Relaxed structures: Y2SbTe

In Y2SbTe, a fraction x of the Te atoms was replaced by Se. Every composition used one cell of 12 atoms with 3 of these sites, and the atoms and the lattice relaxed.

Y2SbTe (C2/m), relaxed in r2SCAN (our DFT code):
{"group": "C2/m", "cell": {"a": 6.192, "b": 6.177, "c": 6.18, "beta": 90.06}, "sites": [["Sb", "2c", 0, 0, 0.5], ["Te", "2b", 0, 0.5, 0], ["Y", "2a", 0, 0, 0], ["Y", "2d", 0, 0.5, 0.5]]}

Y2SbTe (C2/m), relaxed in PBEsol (our DFT code):
{"group": "C2/m", "cell": {"a": 6.105, "b": 6.09, "c": 6.094, "beta": 90.1}, "sites": [["Sb", "2c", 0, 0, 0.5], ["Te", "2b", 0, 0.5, 0], ["Y", "2a", 0, 0, 0], ["Y", "2d", 0, 0.5, 0.5]]}

Y2SbTe (C2/m), relaxed in OFR2 (VASP):
{"group": "C2/m", "cell": {"a": 6.123, "b": 6.109, "c": 6.112, "beta": 90.07}, "sites": [["Sb", "2c", 0, 0, 0.5], ["Te", "2b", 0, 0.5, 0], ["Y", "2a", 0, 0, 0], ["Y", "2d", 0, 0.5, 0.5]]}

Y2SbTe (C2/m), relaxed in HSE06 (our DFT code):
{"group": "C2/m", "cell": {"a": 6.168, "b": 6.15, "c": 6.156, "beta": 90.05}, "sites": [["Sb", "2c", 0, 0, 0.5], ["Te", "2b", 0, 0.5, 0], ["Y", "2a", 0, 0, 0], ["Y", "2d", 0, 0.5, 0.5]]}

Y6Sb3Te2Se (C2/m), relaxed in PBEsol (our DFT code):
{"group": "C2/m", "cell": {"a": 13.495, "b": 6.033, "c": 8.544, "beta": 108.26}, "sites": [["Sb", "2b", 0, 0.5, 0], ["Sb", "4i", 0.1666, 0, 0.3334], ["Se", "2d", 0, 0.5, 0.5], ["Te", "4i", 0.1724, 0, 0.8376], ["Y", "2a", 0, 0, 0], ["Y", "2c", 0, 0, 0.5], ["Y", "4i", 0.157, 0.5, 0.8141], ["Y", "4i", 0.1604, 0.5, 0.3402]]}

Y6Sb3Te2Se (C2/m), relaxed in OFR2 (VASP):
{"group": "C2/m", "cell": {"a": 13.534, "b": 6.052, "c": 8.568, "beta": 108.28}, "sites": [["Sb", "2b", 0, 0.5, 0], ["Sb", "4i", 0.1665, 0, 0.3336], ["Se", "2d", 0, 0.5, 0.5], ["Te", "4i", 0.1719, 0, 0.837], ["Y", "2a", 0, 0, 0], ["Y", "2c", 0, 0, 0.5], ["Y", "4i", 0.1574, 0.5, 0.815], ["Y", "4i", 0.1605, 0.5, 0.3399]]}

Y6Sb3Te2Se (C2/m), relaxed in HSE06 (our DFT code):
{"group": "C2/m", "cell": {"a": 13.628, "b": 6.091, "c": 8.633, "beta": 108.25}, "sites": [["Sb", "2b", 0, 0.5, 0], ["Sb", "4i", 0.1665, 0, 0.3336], ["Se", "2d", 0, 0.5, 0.5], ["Te", "4i", 0.1719, 0, 0.8372], ["Y", "2a", 0, 0, 0], ["Y", "2c", 0, 0, 0.5], ["Y", "4i", 0.1569, 0.5, 0.8139], ["Y", "4i", 0.1605, 0.5, 0.3401]]}

Y6Sb3TeSe2 (C2/m), relaxed in PBEsol (our DFT code):
{"group": "C2/m", "cell": {"a": 13.368, "b": 5.983, "c": 8.456, "beta": 108.32}, "sites": [["Sb", "2d", 0, 0.5, 0.5], ["Sb", "4i", 0.167, 0, 0.8332], ["Se", "4i", 0.1629, 0, 0.3322], ["Te", "2b", 0, 0.5, 0], ["Y", "2a", 0, 0, 0], ["Y", "2c", 0, 0, 0.5], ["Y", "4i", 0.1734, 0.5, 0.3469], ["Y", "4i", 0.1735, 0.5, 0.8263]]}

Y6Sb3TeSe2 (C2/m), relaxed in OFR2 (VASP):
{"group": "C2/m", "cell": {"a": 13.404, "b": 6.001, "c": 8.481, "beta": 108.32}, "sites": [["Sb", "2d", 0, 0.5, 0.5], ["Sb", "4i", 0.167, 0, 0.8331], ["Se", "4i", 0.1632, 0, 0.3325], ["Te", "2b", 0, 0.5, 0], ["Y", "2a", 0, 0, 0], ["Y", "2c", 0, 0, 0.5], ["Y", "4i", 0.1732, 0.5, 0.3464], ["Y", "4i", 0.1733, 0.5, 0.8266]]}

Y2SbSe (C2/m), relaxed in r2SCAN (our DFT code):
{"group": "C2/m", "cell": {"a": 6.012, "b": 6.0, "c": 6.002, "beta": 90.09}, "sites": [["Sb", "2c", 0, 0, 0.5], ["Se", "2b", 0, 0.5, 0], ["Y", "2a", 0, 0, 0], ["Y", "2d", 0, 0.5, 0.5]]}

Y2SbSe (C2/m), relaxed in PBEsol (our DFT code):
{"group": "C2/m", "cell": {"a": 5.931, "b": 5.92, "c": 5.923, "beta": 90.1}, "sites": [["Sb", "2c", 0, 0, 0.5], ["Se", "2b", 0, 0.5, 0], ["Y", "2a", 0, 0, 0], ["Y", "2d", 0, 0.5, 0.5]]}

Y2SbSe (C2/m), relaxed in OFR2 (VASP):
{"group": "C2/m", "cell": {"a": 5.948, "b": 5.937, "c": 5.939, "beta": 90.09}, "sites": [["Sb", "2c", 0, 0, 0.5], ["Se", "2b", 0, 0.5, 0], ["Y", "2a", 0, 0, 0], ["Y", "2d", 0, 0.5, 0.5]]}

Y2SbSe (C2/m), relaxed in HSE06 (our DFT code):
{"group": "C2/m", "cell": {"a": 5.992, "b": 5.978, "c": 5.98, "beta": 90.07}, "sites": [["Sb", "2c", 0, 0, 0.5], ["Se", "2b", 0, 0.5, 0], ["Y", "2a", 0, 0, 0], ["Y", "2d", 0, 0.5, 0.5]]}
